Relaxed structures: P-3m1 CaMg2N2(0001) on P-3m1 MgAl2C2(0001)

1 cell of CaMg2N2(0001) on 1 of MgAl2C2(0001), with [1-210] along [11-20]; the film is strained by −4.5% and −4.5% in the plane and +3.5% along its normal. The learned potential PET-MAD placed the film on the substrate, for up to three pairs of terminations. DFT then relaxed up to 6 Å on each side of the interface, with the rest of the substrate held and the rest of the film rigid, and the same atoms of each slab alone.

The interface (8 Al, 8 C, 3 Ca, 10 Mg and 6 N atoms), relaxed in r2SCAN+rVV10:
35
Lattice="3.3662 0 0 -1.6831 2.9152 0 0 0 53.76" pbc="T T F"
Al 1.682 0.975 6.862
C 0 1.946 7.294
Mg 0.001 0.004 8.879
C 1.684 0.973 10.435
Al -0.001 1.944 10.896
Al 1.683 0.972 12.628
C 0 1.944 13.092
Mg 0 0 14.646
C 1.683 0.972 16.2
Al 0 1.944 16.664
Al 1.683 0.972 18.388
C 0 1.944 18.853
Mg 0 0 20.406
C 1.683 0.972 21.96
Al 0 1.944 22.424
Al 1.683 0.972 24.152
C 0 1.944 24.618
Mg 0 0 26.175
C 1.684 0.971 27.744
Al 0 1.943 28.203
Mg 1.683 0.971 30.026
N 0 1.943 30.607
Ca 0 0 32.24
N 1.683 0.972 33.87
Mg 0 1.944 34.462
Mg 1.683 0.972 36.231
N 0 1.943 36.822
Ca 0 0 38.465
N 1.683 0.971 40.113
Mg -0.001 1.943 40.702
Mg 1.684 0.972 42.48
N 0.001 1.944 43.049
Ca 0.001 0.008 44.714
N 1.684 0.973 46.329
Mg 0 1.944 46.975

The strained slab of P-3m1 CaMg2N2(0001) alone (3 Ca, 6 Mg and 6 N atoms), relaxed in r2SCAN+rVV10:
15
Lattice="3.3662 0 0 -1.6831 2.9152 0 0 0 30.24" pbc="T T F"
Mg 1.683 0.971 6.625
N 0 1.943 7.273
Ca 0.001 0 8.882
N 1.683 0.972 10.52
Mg 0 1.944 11.11
Mg 1.683 0.972 12.883
N 0 1.944 13.473
Ca 0 0 15.117
N 1.683 0.971 16.764
Mg -0.001 1.943 17.353
Mg 1.684 0.972 19.131
N 0.001 1.944 19.7
Ca 0.001 0.008 21.365
N 1.684 0.973 22.98
Mg 0 1.945 23.627
